Relaxed structures: Pnma NiGe(011) on P42/mnm IrO2(101)

2 cells of NiGe(011) on 3 of IrO2(101), with [100] along [10-1]; the film is strained by +3.0% and −0.2% in the plane and −1.6% along its normal. The learned potential PET-MAD placed the film on the substrate, for up to three pairs of terminations. DFT then relaxed up to 6 Å on each side of the interface, with the rest of the substrate held and the rest of the film rigid, and the same atoms of each slab alone.

The strained slab of Pnma NiGe(011) alone (32 Ge and 32 Ni atoms), relaxed in r2SCAN+rVV10:
64
Lattice="0 5.4736 0 -13.4104 0 0 0 0 24" pbc="T T F"
Ge -8.364 1.875 6.779
Ge -1.659 1.875 6.779
Ge -11.716 2.612 6.779
Ge -5.011 2.612 6.779
Ni -10.366 0.936 7.689
Ni -3.66 0.936 7.689
Ni -7.013 3.551 7.689
Ni -0.308 3.551 7.689
Ni -13.038 0.966 7.913
Ni -6.333 0.966 7.913
Ni -9.686 3.521 7.913
Ni -2.98 3.521 7.913
Ge -11.68 4.652 8.49
Ge -4.975 4.652 8.49
Ge -8.327 5.309 8.49
Ge -1.622 5.309 8.49
Ge -9.834 1.949 9.679
Ge -3.129 1.949 9.679
Ge -13.188 2.538 9.679
Ge -6.482 2.538 9.679
Ni -11.804 0.82 10.387
Ni -5.099 0.82 10.387
Ni -8.452 3.667 10.388
Ni -1.747 3.667 10.388
Ni -7.882 0.876 10.687
Ni -1.177 0.876 10.687
Ni -11.234 3.611 10.686
Ni -4.529 3.611 10.686
Ge -13.198 4.67 11.509
Ge -6.493 4.67 11.509
Ge -9.845 5.29 11.51
Ge -3.14 5.29 11.51
Ge -11.476 1.927 12.479
Ge -4.771 1.927 12.479
Ge -8.127 2.56 12.481
Ge -1.421 2.56 12.481
Ni -6.739 0.878 13.289
Ni -0.034 0.878 13.289
Ni -10.092 3.611 13.291
Ni -3.387 3.611 13.291
Ni -9.514 0.931 13.61
Ni -2.809 0.931 13.61
Ni -12.867 3.553 13.609
Ni -6.162 3.553 13.609
Ge -8.131 4.678 14.315
Ge -1.426 4.678 14.315
Ge -11.488 5.283 14.312
Ge -4.782 5.283 14.312
Ge -12.994 1.923 15.47
Ge -6.289 1.923 15.47
Ge -9.642 2.563 15.47
Ge -2.937 2.563 15.47
Ni -8.275 0.788 16.085
Ni -1.57 0.788 16.085
Ni -11.628 3.701 16.083
Ni -4.923 3.701 16.083
Ni -10.963 0.83 16.32
Ni -4.258 0.83 16.32
Ni -7.613 3.657 16.325
Ni -0.907 3.657 16.325
Ge -9.617 4.605 17.148
Ge -2.912 4.605 17.148
Ge -12.968 5.358 17.145
Ge -6.263 5.358 17.145
